Relaxed structures from a DFT study of the etch step (*N)2SnF2 + HF(g) → (*N)SnF3···*NH (HF adding across the Sn-N back bond; once the site has reacted with 1 HF; Sn in place of the reacting Si atom; the site also has a dative bond to *NH2) on β-Si3N4(0001) with 6.0 NH2 and 6.0 NH per nm²

They can include metastable forms, forms that only their symmetry keeps from distorting, and reference structures, such as a clean host or a free molecule. Many lattices were held, and may come from another functional. Learned potentials proposed many of the starting structures, and made any amorphous part.

A slab (3 F, 45 H, 68 N, 44 Si and 1 Sn atoms), relaxed in r2SCAN+rVV10 with the first 60 atoms held:
161
Lattice="13.1581 0 0 -6.5791 11.3953 0 0 0 25" pbc="T T F"
H 10.907 0.976 6
H 6.859 1.361 6
H 1.971 1.461 6
H 4.328 4.775 6
H 0.28 5.159 6
H 8.55 5.26 6
H -2.251 8.573 6
H 6.859 8.958 6
H 1.971 9.058 6
H 4.546 1.866 6.36
H -0.657 2.727 6.36
H 9.269 3.005 6.359
H -2.033 5.664 6.36
H 5.922 6.525 6.36
H 2.689 6.803 6.359
H 4.546 9.463 6.36
H -0.657 10.323 6.36
H -3.89 10.602 6.359
N 8.772 0 7.197
Si 10.487 0.212 7.197
Si 7.731 1.379 7.197
Si 1.52 2.207 7.197
N -0.203 2.392 7.197
N 4.609 2.426 7.197
N 8.752 2.779 7.197
N 2.193 3.798 7.197
Si 3.908 4.011 7.197
Si 1.152 5.177 7.197
Si 8.099 6.006 7.197
N -1.97 6.225 7.197
N 6.376 6.191 7.197
N 2.173 6.577 7.197
N -4.386 7.597 7.197
Si -2.672 7.809 7.197
Si 7.731 8.975 7.197
Si 1.52 9.804 7.197
N -0.203 9.989 7.197
N 4.609 10.023 7.197
N -4.406 10.375 7.197
N 4.386 0 8.649
N 10.985 1.02 8.649
N 1.97 1.372 8.649
N 6.783 1.406 8.649
Si 5.059 1.591 8.649
Si -1.152 2.42 8.649
Si 9.251 3.586 8.649
N -2.193 3.799 8.649
N 4.406 4.818 8.649
N 0.203 5.205 8.649
N 8.549 5.171 8.649
Si -1.52 5.389 8.649
Si 5.427 6.218 8.649
Si 2.672 7.384 8.649
N 4.386 7.597 8.649
N -2.173 8.617 8.649
N 1.97 8.969 8.649
N 6.782 9.003 8.649
Si 5.059 9.188 8.649
Si -1.152 10.017 8.649
Si -3.908 11.183 8.649
N 8.779 0 10.127
Si 10.496 0.197 10.105
Si 7.738 1.385 10.099
Si 1.51 2.195 10.126
N -0.226 2.411 10.113
N 4.622 2.42 10.089
N 8.75 2.794 10.093
Si 3.914 4.001 10.112
Si 1.159 5.181 10.111
Si 8.076 6.008 10.097
N -1.94 6.229 10.088
N 6.354 6.19 10.092
N 2.173 6.589 10.096
N 8.773 7.586 10.125
Si -2.667 7.805 10.1
Si 7.742 8.973 10.097
Si 1.51 9.804 10.102
N -0.212 9.985 10.09
N 4.625 10.015 10.094
N -4.363 10.341 10.071
N 2.192 3.79 10.164
N 1.946 1.288 11.505
N 6.802 1.412 11.548
Si 5.083 1.594 11.546
Si -1.24 2.446 11.512
Si 9.207 3.625 11.546
Si -1.506 5.408 11.548
Si -3.875 11.155 11.516
N 10.991 1.001 11.578
N 10.921 3.838 11.597
N 4.387 4.819 11.565
N 0.222 5.177 11.583
N 8.506 5.192 11.557
Si 5.408 6.214 11.553
Si 2.673 7.406 11.551
N 4.388 7.608 11.631
N -2.175 8.612 11.551
N 1.952 8.973 11.555
N 6.809 9.031 11.554
Si 5.091 9.186 11.551
Si -1.15 10.003 11.553
N -2.169 11.394 11.632
N 4.599 2.488 12.903
N 8.738 2.73 12.925
N -2.048 6.266 12.915
N 6.423 6.264 12.921
N 2.194 6.527 12.937
N -0.158 9.992 12.939
N 4.582 10.05 12.929
N -4.425 10.391 12.949
Si 10.449 0.189 13.035
Si 7.711 1.363 13.02
Si 8.109 6.051 13.011
Si -2.685 7.852 13.024
Si 7.723 9.006 13.035
Si 1.533 9.793 13.026
N -0.403 2.538 13.064
Si 3.939 4.049 13.064
Si 1.161 5.181 13.061
N -4.388 7.636 13.173
N 2.172 11.392 13.159
Sn 1.591 1.829 13.439
N 2.225 3.842 13.431
H -0.444 3.494 13.464
H -2.468 5.634 13.598
H 2.948 6.505 13.626
H 6.064 6.925 13.611
H -0.525 10.64 13.636
H 4.342 1.868 13.674
H -1.032 2.03 13.722
H 9.404 2.849 13.681
H 4.263 9.413 13.658
H -3.739 10.441 13.703
N 6.747 1.305 14.44
N 4.465 4.943 14.432
N 0.069 5.136 14.39
N 8.656 5.203 14.42
H -0.63 5.863 14.444
N -2.233 8.717 14.434
N 6.735 8.929 14.446
N 2.106 8.984 14.432
N 10.943 0.973 14.495
H 5.446 5.161 14.518
F 3.064 1.217 14.616
H 8.231 4.304 14.604
H 1.794 8.044 14.625
H -1.261 8.906 14.625
H 6.094 2.038 14.671
H 6.228 9.779 14.66
F 0.551 0.802 14.788
H 11.82 0.702 14.936
H 2.23 3.929 15.019
H 10.23 1.17 15.181
H 7.151 0.882 15.262
H 4.038 4.711 15.321
H 0.476 4.914 15.292
H 8.658 5.769 15.26
H -2.759 8.528 15.275
H 7.267 8.655 15.264
H 2.162 9.542 15.273
F 2.174 3.991 16.01

A slab (3 F, 45 H, 68 N, 44 Si and 1 Sn atoms), relaxed in r2SCAN+rVV10 with the first 60 atoms held:
161
Lattice="13.1581 0 0 -6.5791 11.3953 0 0 0 25" pbc="T T F"
H 10.907 0.976 6
H 6.859 1.361 6
H 1.971 1.461 6
H 4.328 4.775 6
H 0.28 5.159 6
H 8.55 5.26 6
H -2.251 8.573 6
H 6.859 8.958 6
H 1.971 9.058 6
H 4.546 1.866 6.36
H -0.657 2.727 6.36
H 9.269 3.005 6.359
H -2.033 5.664 6.36
H 5.922 6.525 6.36
H 2.689 6.803 6.359
H 4.546 9.463 6.36
H -0.657 10.323 6.36
H -3.89 10.602 6.359
N 8.772 0 7.197
Si 10.487 0.212 7.197
Si 7.731 1.379 7.197
Si 1.52 2.207 7.197
N -0.203 2.392 7.197
N 4.609 2.426 7.197
N 8.752 2.779 7.197
N 2.193 3.798 7.197
Si 3.908 4.011 7.197
Si 1.152 5.177 7.197
Si 8.099 6.006 7.197
N -1.97 6.225 7.197
N 6.376 6.191 7.197
N 2.173 6.577 7.197
N -4.386 7.597 7.197
Si -2.672 7.809 7.197
Si 7.731 8.975 7.197
Si 1.52 9.804 7.197
N -0.203 9.989 7.197
N 4.609 10.023 7.197
N -4.406 10.375 7.197
N 4.386 0 8.649
N 10.985 1.02 8.649
N 1.97 1.372 8.649
N 6.783 1.406 8.649
Si 5.059 1.591 8.649
Si -1.152 2.42 8.649
Si 9.251 3.586 8.649
N -2.193 3.799 8.649
N 4.406 4.818 8.649
N 0.203 5.205 8.649
N 8.549 5.171 8.649
Si -1.52 5.389 8.649
Si 5.427 6.218 8.649
Si 2.672 7.384 8.649
N 4.386 7.597 8.649
N -2.173 8.617 8.649
N 1.97 8.969 8.649
N 6.782 9.003 8.649
Si 5.059 9.188 8.649
Si -1.152 10.017 8.649
Si -3.908 11.183 8.649
Si 10.495 0.197 10.103
Si 7.739 1.383 10.099
Si 1.51 2.197 10.124
N -0.226 2.41 10.113
N 4.621 2.42 10.089
N 8.749 2.795 10.094
Si 3.912 4.003 10.11
Si 1.158 5.18 10.112
Si 8.077 6.01 10.097
N -1.941 6.229 10.09
N 6.356 6.194 10.091
N 2.172 6.59 10.097
N 8.773 7.588 10.126
Si -2.667 7.805 10.1
Si 7.741 8.974 10.097
Si 1.51 9.803 10.102
N -0.213 9.984 10.091
N 4.626 10.015 10.094
N -4.362 10.34 10.072
N 2.2 11.394 10.126
N 2.191 3.79 10.151
N 1.943 1.282 11.504
N 6.803 1.405 11.549
Si 5.086 1.594 11.542
Si -1.244 2.447 11.508
Si 9.206 3.627 11.546
Si -3.876 11.154 11.519
N 10.987 1.002 11.576
N 10.92 3.841 11.596
N 4.39 4.821 11.559
N 0.222 5.18 11.584
N 8.508 5.197 11.558
Si -1.501 5.409 11.55
Si 5.408 6.214 11.551
Si 2.672 7.404 11.554
N 4.388 7.608 11.632
N -2.176 8.612 11.553
N 1.952 8.973 11.556
N 6.809 9.034 11.556
Si 5.09 9.186 11.551
Si -1.15 10.002 11.554
N -2.169 11.393 11.636
N 4.612 2.495 12.899
N 8.731 2.737 12.925
N -2.033 6.266 12.927
N 6.42 6.263 12.923
N 2.193 6.53 12.943
N -0.159 9.992 12.942
N 4.58 10.05 12.93
Si 10.447 0.19 13.033
Si 7.708 1.367 13.025
Si 8.106 6.052 13.012
Si -2.681 7.848 13.026
Si 7.723 9.006 13.035
Si 1.534 9.795 13.024
N -4.426 10.397 12.959
N -0.406 2.53 13.054
Si 3.926 4.051 13.055
Si 1.181 5.163 13.055
N 8.749 0 13.157
N -4.385 7.636 13.175
N 2.23 3.832 13.342
Sn 1.605 1.877 13.425
H -0.453 3.481 13.461
H -2.448 5.632 13.61
H 2.953 6.49 13.626
H 6.061 6.922 13.614
H 4.234 9.412 13.646
H -0.527 10.641 13.636
H 4.448 1.874 13.686
H -1.024 2.01 13.712
H 9.36 2.899 13.703
H -3.718 10.41 13.694
N 4.43 4.95 14.437
N 0.105 5.102 14.407
N 8.649 5.206 14.426
N -2.237 8.723 14.435
N 6.732 8.922 14.444
N 2.112 8.988 14.429
N 10.956 0.961 14.495
N 6.757 1.308 14.454
H 5.419 5.148 14.511
H -0.576 5.841 14.513
H 8.183 4.33 14.629
H 1.82 8.038 14.608
H -1.263 8.91 14.624
H 6.177 9.745 14.639
F 3.088 1.203 14.663
H 6.152 2.059 14.753
H 11.823 0.682 14.946
F 0.608 0.935 14.862
H 7.167 0.839 15.25
H 10.25 1.209 15.172
H 4.095 4.534 15.3
H 0.549 4.863 15.284
H 8.656 5.788 15.255
H -2.756 8.516 15.276
H 7.262 8.676 15.272
H 2.154 9.539 15.276
H 3.804 1.944 15.778
F 4.355 2.468 16.359

A slab (3 F, 45 H, 68 N, 44 Si and 1 Sn atoms), relaxed in r2SCAN+rVV10 with the first 60 atoms held:
161
Lattice="13.1581 0 0 -6.5791 11.3953 0 0 0 25" pbc="T T F"
H 10.907 0.976 6
H 6.859 1.361 6
H 1.971 1.461 6
H 4.328 4.775 6
H 0.28 5.159 6
H 8.55 5.26 6
H -2.251 8.573 6
H 6.859 8.958 6
H 1.971 9.058 6
H 4.546 1.866 6.36
H -0.657 2.727 6.36
H 9.269 3.005 6.359
H -2.033 5.664 6.36
H 5.922 6.525 6.36
H 2.689 6.803 6.359
H 4.546 9.463 6.36
H -0.657 10.323 6.36
H -3.89 10.602 6.359
N 8.772 0 7.197
Si 10.487 0.212 7.197
Si 7.731 1.379 7.197
Si 1.52 2.207 7.197
N -0.203 2.392 7.197
N 4.609 2.426 7.197
N 8.752 2.779 7.197
N 2.193 3.798 7.197
Si 3.908 4.011 7.197
Si 1.152 5.177 7.197
Si 8.099 6.006 7.197
N -1.97 6.225 7.197
N 6.376 6.191 7.197
N 2.173 6.577 7.197
N -4.386 7.597 7.197
Si -2.672 7.809 7.197
Si 7.731 8.975 7.197
Si 1.52 9.804 7.197
N -0.203 9.989 7.197
N 4.609 10.023 7.197
N -4.406 10.375 7.197
N 4.386 0 8.649
N 10.985 1.02 8.649
N 1.97 1.372 8.649
N 6.783 1.406 8.649
Si 5.059 1.591 8.649
Si -1.152 2.42 8.649
Si 9.251 3.586 8.649
N -2.193 3.799 8.649
N 4.406 4.818 8.649
N 0.203 5.205 8.649
N 8.549 5.171 8.649
Si -1.52 5.389 8.649
Si 5.427 6.218 8.649
Si 2.672 7.384 8.649
N 4.386 7.597 8.649
N -2.173 8.617 8.649
N 1.97 8.969 8.649
N 6.782 9.003 8.649
Si 5.059 9.188 8.649
Si -1.152 10.017 8.649
Si -3.908 11.183 8.649
N 8.778 0 10.121
Si 10.495 0.195 10.103
Si 7.738 1.382 10.095
N -0.228 2.407 10.118
N 4.622 2.419 10.089
N 8.75 2.788 10.087
Si 3.913 3.996 10.103
Si 1.164 5.174 10.103
Si 8.08 6.011 10.095
N -1.945 6.228 10.083
N 6.358 6.193 10.088
N 2.177 6.585 10.094
N 8.775 7.589 10.118
Si -2.665 7.806 10.102
Si 7.744 8.977 10.096
Si 1.503 9.809 10.097
N -0.216 9.987 10.091
N 4.628 10.015 10.095
N -4.372 10.356 10.078
Si 1.508 2.173 10.163
N 2.194 3.781 10.186
N 6.801 1.411 11.544
Si 5.083 1.584 11.539
Si -1.254 2.441 11.507
Si 9.203 3.618 11.537
N 8.498 5.179 11.549
Si -1.515 5.404 11.537
Si 5.419 6.227 11.547
Si 2.676 7.424 11.537
N 1.95 8.982 11.547
N 6.809 9.005 11.549
Si -3.889 11.164 11.538
N 4.404 0.001 11.624
N 10.984 0.996 11.577
N 1.915 1.296 11.584
N 10.913 3.837 11.575
N 4.398 4.826 11.551
N 0.22 5.177 11.567
N 4.39 7.609 11.631
N -2.165 8.594 11.554
Si 5.096 9.19 11.554
Si -1.163 9.996 11.554
N 4.607 2.482 12.905
N 8.735 2.727 12.918
N 6.413 6.228 12.934
N -2.008 6.259 12.915
N 2.169 6.573 12.925
N -0.165 9.997 12.939
N 4.57 10.044 12.928
N -4.349 10.267 12.907
Si 10.448 0.186 13.036
Si 7.711 1.36 13.014
Si 3.995 4.051 13.028
Si 1.128 5.249 13.036
Si 8.107 6.009 13.017
Si -2.687 7.827 13.035
Si 7.736 8.953 13.023
Si 1.528 9.795 13.021
N -0.462 2.565 13.074
N 8.772 7.582 13.152
N 2.169 11.39 13.155
H -0.483 3.533 13.423
N 2.242 3.877 13.383
Sn 1.444 1.777 13.582
H 4.272 1.848 13.636
H -2.375 5.632 13.63
H 2.891 6.577 13.644
H 6.079 6.92 13.608
H -0.515 10.664 13.627
H -1.118 2.092 13.739
H 9.384 2.869 13.684
H 4.282 9.407 13.668
H -3.878 10.578 13.75
F 0.367 0.29 14.335
N 6.744 1.298 14.433
H 2.217 3.916 14.413
N 4.439 4.919 14.449
N 0.161 5.172 14.435
N 8.656 5.172 14.427
N 6.741 8.855 14.429
N 2.09 8.99 14.439
F 3.047 1.021 14.501
N 10.919 0.991 14.498
H 5.414 5.167 14.548
N -2.173 8.489 14.53
H 6.072 2.02 14.644
H -0.534 5.872 14.641
H -1.228 8.85 14.567
H 8.214 4.296 14.671
H 1.718 8.08 14.669
H 6.3 9.734 14.674
H 11.782 0.673 14.935
H -2.796 9.096 15.044
H 10.193 1.16 15.178
H 0.364 4.522 15.186
H 8.767 5.763 15.241
H 7.26 8.513 15.23
H 7.159 0.902 15.264
H 4.059 4.583 15.326
H 2.157 9.575 15.261
F 1.103 2.664 15.383

A slab (3 F, 45 H, 68 N, 44 Si and 1 Sn atoms), relaxed in r2SCAN+rVV10 with the first 60 atoms held:
161
Lattice="13.1581 0 0 -6.5791 11.3953 0 0 0 25" pbc="T T F"
H 10.907 0.976 6
H 6.859 1.361 6
H 1.971 1.461 6
H 4.328 4.775 6
H 0.28 5.159 6
H 8.55 5.26 6
H -2.251 8.573 6
H 6.859 8.958 6
H 1.971 9.058 6
H 4.546 1.866 6.36
H -0.657 2.727 6.36
H 9.269 3.005 6.359
H -2.033 5.664 6.36
H 5.922 6.525 6.36
H 2.689 6.803 6.359
H 4.546 9.463 6.36
H -0.657 10.323 6.36
H -3.89 10.602 6.359
N 8.772 0 7.197
Si 10.487 0.212 7.197
Si 7.731 1.379 7.197
Si 1.52 2.207 7.197
N -0.203 2.392 7.197
N 4.609 2.426 7.197
N 8.752 2.779 7.197
N 2.193 3.798 7.197
Si 3.908 4.011 7.197
Si 1.152 5.177 7.197
Si 8.099 6.006 7.197
N -1.97 6.225 7.197
N 6.376 6.191 7.197
N 2.173 6.577 7.197
N -4.386 7.597 7.197
Si -2.672 7.809 7.197
Si 7.731 8.975 7.197
Si 1.52 9.804 7.197
N -0.203 9.989 7.197
N 4.609 10.023 7.197
N -4.406 10.375 7.197
N 4.386 0 8.649
N 10.985 1.02 8.649
N 1.97 1.372 8.649
N 6.783 1.406 8.649
Si 5.059 1.591 8.649
Si -1.152 2.42 8.649
Si 9.251 3.586 8.649
N -2.193 3.799 8.649
N 4.406 4.818 8.649
N 0.203 5.205 8.649
N 8.549 5.171 8.649
Si -1.52 5.389 8.649
Si 5.427 6.218 8.649
Si 2.672 7.384 8.649
N 4.386 7.597 8.649
N -2.173 8.617 8.649
N 1.97 8.969 8.649
N 6.782 9.003 8.649
Si 5.059 9.188 8.649
Si -1.152 10.017 8.649
Si -3.908 11.183 8.649
N 8.778 0 10.121
Si 10.494 0.194 10.103
Si 7.738 1.382 10.095
N -0.228 2.408 10.117
N 4.622 2.418 10.089
N 8.749 2.789 10.087
Si 3.913 3.996 10.104
Si 1.164 5.174 10.103
Si 8.08 6.011 10.096
N -1.945 6.226 10.085
N 6.358 6.193 10.089
N 2.177 6.585 10.094
N 8.775 7.589 10.124
Si -2.666 7.805 10.1
Si 7.744 8.98 10.097
Si 1.504 9.808 10.097
N -0.216 9.986 10.09
N 4.628 10.015 10.095
N -4.372 10.356 10.076
Si 1.507 2.174 10.162
N 2.193 3.781 10.186
N 6.8 1.41 11.544
Si 5.082 1.582 11.54
Si -1.252 2.438 11.507
Si 9.203 3.616 11.538
Si -1.515 5.402 11.54
Si 5.418 6.226 11.547
Si 2.676 7.422 11.536
N 1.951 8.981 11.547
Si -3.892 11.165 11.538
N 10.982 0.995 11.577
N 1.912 1.294 11.581
N 10.914 3.835 11.579
N 4.399 4.825 11.551
N 0.219 5.18 11.568
N 8.499 5.179 11.552
N 4.391 7.61 11.629
N -2.162 8.593 11.552
N 6.81 9.013 11.553
Si 5.096 9.19 11.555
Si -1.161 9.998 11.552
N -2.177 11.394 11.625
N 4.61 2.481 12.905
N 8.737 2.722 12.918
N 6.413 6.237 12.932
N -2.02 6.253 12.923
N 2.172 6.567 12.923
N -0.165 9.987 12.937
N 4.566 10.043 12.928
N -4.358 10.286 12.914
Si 10.445 0.185 13.036
Si 7.708 1.356 13.015
Si 3.992 4.047 13.027
Si 1.135 5.24 13.035
Si 8.105 6.015 13.016
Si -2.682 7.832 13.025
Si 7.738 8.962 13.027
Si 1.526 9.792 13.021
N -0.454 2.556 13.07
N 8.777 7.586 13.171
N 2.167 11.387 13.155
H -0.462 3.524 13.416
N 2.242 3.867 13.38
Sn 1.447 1.747 13.589
H 4.266 1.848 13.634
H -2.43 5.62 13.61
H 2.899 6.565 13.639
H 6.08 6.934 13.603
H -0.532 10.63 13.638
H -1.115 2.095 13.738
H 9.41 2.83 13.669
H 4.275 9.406 13.667
H -3.712 10.397 13.692
F 0.342 0.286 14.35
N 6.746 1.298 14.435
H 2.212 3.898 14.41
N 4.438 4.92 14.446
N 0.17 5.169 14.435
N 8.648 5.162 14.423
N -2.225 8.675 14.446
N 6.729 8.853 14.426
N 2.087 8.986 14.439
N 10.907 0.996 14.498
F 3.058 1.061 14.523
H 5.414 5.167 14.542
H 6.059 2.004 14.646
H 8.23 4.261 14.612
H -0.564 5.835 14.608
H -1.257 8.875 14.64
H 1.728 8.069 14.661
H 6.287 9.735 14.659
H 11.775 0.687 14.932
H 10.177 1.143 15.179
H 0.348 4.497 15.174
H 7.257 8.537 15.233
H 7.144 0.881 15.262
H 4.062 4.579 15.322
H 8.66 5.731 15.261
H -2.768 8.519 15.282
H 2.154 9.566 15.264
F 1.078 2.663 15.376

A slab (3 F, 45 H, 68 N, 44 Si and 1 Sn atoms), relaxed in r2SCAN+rVV10 with the first 60 atoms held:
161
Lattice="13.1581 0 0 -6.5791 11.3953 0 0 0 25" pbc="T T F"
H 10.907 0.976 6
H 6.859 1.361 6
H 1.971 1.461 6
H 4.328 4.775 6
H 0.28 5.159 6
H 8.55 5.26 6
H -2.251 8.573 6
H 6.859 8.958 6
H 1.971 9.058 6
H 4.546 1.866 6.36
H -0.657 2.727 6.36
H 9.269 3.005 6.359
H -2.033 5.664 6.36
H 5.922 6.525 6.36
H 2.689 6.803 6.359
H 4.546 9.463 6.36
H -0.657 10.323 6.36
H -3.89 10.602 6.359
N 8.772 0 7.197
Si 10.487 0.212 7.197
Si 7.731 1.379 7.197
Si 1.52 2.207 7.197
N -0.203 2.392 7.197
N 4.609 2.426 7.197
N 8.752 2.779 7.197
N 2.193 3.798 7.197
Si 3.908 4.011 7.197
Si 1.152 5.177 7.197
Si 8.099 6.006 7.197
N -1.97 6.225 7.197
N 6.376 6.191 7.197
N 2.173 6.577 7.197
N -4.386 7.597 7.197
Si -2.672 7.809 7.197
Si 7.731 8.975 7.197
Si 1.52 9.804 7.197
N -0.203 9.989 7.197
N 4.609 10.023 7.197
N -4.406 10.375 7.197
N 4.386 0 8.649
N 10.985 1.02 8.649
N 1.97 1.372 8.649
N 6.783 1.406 8.649
Si 5.059 1.591 8.649
Si -1.152 2.42 8.649
Si 9.251 3.586 8.649
N -2.193 3.799 8.649
N 4.406 4.818 8.649
N 0.203 5.205 8.649
N 8.549 5.171 8.649
Si -1.52 5.389 8.649
Si 5.427 6.218 8.649
Si 2.672 7.384 8.649
N 4.386 7.597 8.649
N -2.173 8.617 8.649
N 1.97 8.969 8.649
N 6.782 9.003 8.649
Si 5.059 9.188 8.649
Si -1.152 10.017 8.649
Si -3.908 11.183 8.649
N 8.762 0.005 10.126
Si 10.483 0.204 10.101
Si 7.731 1.395 10.107
Si 1.513 2.223 10.116
N -0.219 2.381 10.114
N 4.588 2.411 10.102
N 8.752 2.795 10.099
N 2.204 3.801 10.141
Si 3.915 4.017 10.099
Si 1.155 5.185 10.114
Si 8.092 6.004 10.098
N -1.936 6.222 10.098
N 6.374 6.218 10.074
N 2.173 6.592 10.097
N -4.376 7.582 10.119
Si -2.66 7.798 10.105
Si 7.735 8.953 10.091
Si 1.51 9.804 10.102
N -0.213 9.99 10.093
N 4.613 10.019 10.089
N -4.378 10.334 10.064
Si 5.06 1.582 11.545
N 4.446 4.857 11.51
Si 5.44 6.266 11.53
N 6.789 9 11.536
Si -1.159 9.996 11.545
Si -3.871 11.103 11.514
N 10.972 1.004 11.557
N 1.963 1.289 11.56
N 6.778 1.439 11.569
Si -1.213 2.429 11.562
Si 9.232 3.612 11.562
N 10.944 3.827 11.621
N 0.231 5.163 11.578
N 8.516 5.175 11.554
Si -1.486 5.396 11.564
Si 2.659 7.402 11.561
N 4.378 7.622 11.641
N -2.182 8.612 11.557
N 1.952 8.98 11.557
Si 5.076 9.202 11.552
N -2.185 11.393 11.599
H 1.058 1.122 11.998
N -1.984 6.27 12.943
N 6.441 6.266 12.905
N 2.165 6.51 12.933
N -0.159 10.033 12.921
N 4.595 10.08 12.936
N -4.44 10.321 12.9
Si 10.463 0.231 13.032
Si 7.729 1.363 13.023
N -0.298 2.398 12.979
N 4.531 2.478 12.966
N 8.752 2.73 12.955
Si 3.988 4.18 13.009
Si 8.127 6.03 13.011
Si -2.677 7.829 13.044
Si 7.712 8.956 13.011
Si 1.529 9.803 13.025
Si 1.18 5.097 13.051
N -4.381 7.613 13.134
N 2.18 11.389 13.141
N 2.331 3.856 13.255
H -0.097 1.545 13.481
H 9.529 2.664 13.617
H -0.413 3.164 13.64
H -2.393 5.64 13.635
H 6.078 6.902 13.615
H 5.29 2.296 13.669
H 2.891 6.531 13.651
H 4.284 9.445 13.669
H -3.928 10.598 13.737
H -0.684 10.242 13.76
Sn 2.626 1.975 14.033
N 6.713 1.548 14.418
N 0.164 5.003 14.437
N 4.537 4.964 14.427
N 8.688 5.219 14.417
N 6.745 8.902 14.436
N 2.053 8.983 14.439
N 10.787 1.084 14.5
N -2.175 8.508 14.535
F 3.694 0.36 14.565
H 8.429 4.261 14.595
H 5.52 5.152 14.552
H -0.529 5.719 14.6
H 1.759 8.031 14.604
H 6.209 9.733 14.647
H 6.172 0.787 14.809
F 1.074 1.018 14.76
H 11.717 1.29 14.834
H -1.189 8.487 14.756
H -2.611 9.33 14.931
H 7.065 2.136 15.161
H 10.209 0.757 15.265
H 4.121 4.535 15.25
H 0.635 4.724 15.289
H 8.773 5.771 15.259
H 7.274 8.621 15.254
H 2.089 9.524 15.292
F 3.12 2.738 15.779

A slab (3 F, 45 H, 68 N, 44 Si and 1 Sn atoms), relaxed in r2SCAN+rVV10 with the first 60 atoms held:
161
Lattice="13.1581 0 0 -6.5791 11.3953 0 0 0 25" pbc="T T F"
H 10.907 0.976 6
H 6.859 1.361 6
H 1.971 1.461 6
H 4.328 4.775 6
H 0.28 5.159 6
H 8.55 5.26 6
H -2.251 8.573 6
H 6.859 8.958 6
H 1.971 9.058 6
H 4.546 1.866 6.36
H -0.657 2.727 6.36
H 9.269 3.005 6.359
H -2.033 5.664 6.36
H 5.922 6.525 6.36
H 2.689 6.803 6.359
H 4.546 9.463 6.36
H -0.657 10.323 6.36
H -3.89 10.602 6.359
N 8.772 0 7.197
Si 10.487 0.212 7.197
Si 7.731 1.379 7.197
Si 1.52 2.207 7.197
N -0.203 2.392 7.197
N 4.609 2.426 7.197
N 8.752 2.779 7.197
N 2.193 3.798 7.197
Si 3.908 4.011 7.197
Si 1.152 5.177 7.197
Si 8.099 6.006 7.197
N -1.97 6.225 7.197
N 6.376 6.191 7.197
N 2.173 6.577 7.197
N -4.386 7.597 7.197
Si -2.672 7.809 7.197
Si 7.731 8.975 7.197
Si 1.52 9.804 7.197
N -0.203 9.989 7.197
N 4.609 10.023 7.197
N -4.406 10.375 7.197
N 4.386 0 8.649
N 10.985 1.02 8.649
N 1.97 1.372 8.649
N 6.783 1.406 8.649
Si 5.059 1.591 8.649
Si -1.152 2.42 8.649
Si 9.251 3.586 8.649
N -2.193 3.799 8.649
N 4.406 4.818 8.649
N 0.203 5.205 8.649
N 8.549 5.171 8.649
Si -1.52 5.389 8.649
Si 5.427 6.218 8.649
Si 2.672 7.384 8.649
N 4.386 7.597 8.649
N -2.173 8.617 8.649
N 1.97 8.969 8.649
N 6.782 9.003 8.649
Si 5.059 9.188 8.649
Si -1.152 10.017 8.649
Si -3.908 11.183 8.649
N 8.757 0.008 10.131
Si 10.479 0.207 10.099
Si 7.726 1.398 10.111
Si 1.517 2.214 10.108
N -0.214 2.393 10.099
N 4.59 2.411 10.106
N 8.746 2.798 10.1
N 2.199 3.801 10.148
Si 3.912 4.014 10.098
Si 1.154 5.19 10.121
Si 8.092 6.004 10.098
N -1.932 6.219 10.103
N 6.373 6.211 10.075
N 2.173 6.596 10.098
N -4.374 7.582 10.12
Si -2.656 7.797 10.108
Si 7.741 8.957 10.09
Si 1.508 9.806 10.102
N -0.215 9.991 10.094
N 4.612 10.022 10.086
N -4.369 10.333 10.066
N 10.959 1.019 11.547
N 1.954 1.291 11.533
Si -1.206 2.427 11.531
N 4.434 4.854 11.515
Si 5.438 6.262 11.53
N 6.795 9.009 11.535
Si 5.081 9.202 11.545
Si -1.157 9.999 11.549
Si -3.881 11.123 11.517
N 6.775 1.448 11.58
Si 5.05 1.582 11.555
Si 9.229 3.617 11.562
N 10.941 3.821 11.623
N 0.239 5.183 11.597
N 8.516 5.18 11.556
Si -1.485 5.392 11.574
Si 2.666 7.411 11.557
N 4.383 7.622 11.631
N -2.175 8.61 11.561
N 1.955 8.988 11.561
N -2.187 11.392 11.611
H 1.082 1.153 12.065
H 0.677 2.883 12.748
N -0.176 2.353 12.883
N -1.993 6.268 12.946
N 6.442 6.274 12.902
N 2.191 6.519 12.936
N -0.145 10.049 12.921
N 4.584 10.068 12.924
N -4.445 10.344 12.913
Si 10.491 0.233 13.022
Si 7.735 1.371 13.032
N 4.515 2.48 12.987
N 8.755 2.74 12.962
Si 3.957 4.183 13.01
Si 8.128 6.041 13.011
Si -2.675 7.831 13.046
Si 7.713 8.972 13.014
Si 1.545 9.819 13.031
Si 1.17 5.146 13.093
N -4.381 7.626 13.137
N 8.782 0.012 13.17
N 2.296 3.849 13.307
H 9.539 2.693 13.615
H -2.391 5.64 13.645
H 6.084 6.926 13.601
H 5.303 2.33 13.669
H -0.597 2.706 13.734
H 2.916 6.552 13.654
H 4.257 9.436 13.652
H -3.909 10.596 13.742
H -0.667 10.268 13.76
Sn 2.697 1.99 14.192
N 10.971 1.107 14.431
N 6.71 1.564 14.421
N 4.519 4.99 14.408
N 8.684 5.229 14.42
N 6.737 8.903 14.433
N 2.061 8.991 14.443
N 0.171 5.088 14.477
H 5.503 5.194 14.497
N -2.164 8.51 14.534
F 3.719 0.334 14.645
H 8.402 4.279 14.6
H -0.546 5.778 14.638
H 1.757 8.044 14.613
H 6.183 9.725 14.637
H 11.957 1.094 14.675
H -1.176 8.5 14.744
H 6.164 0.804 14.808
H -2.606 9.323 14.941
F 1.117 1.188 14.981
H 10.412 0.902 15.25
H 7.071 2.137 15.172
H 4.141 4.566 15.252
H 0.6 4.759 15.331
H 8.755 5.785 15.262
H 7.262 8.631 15.255
H 2.114 9.534 15.293
F 3.344 2.784 15.862
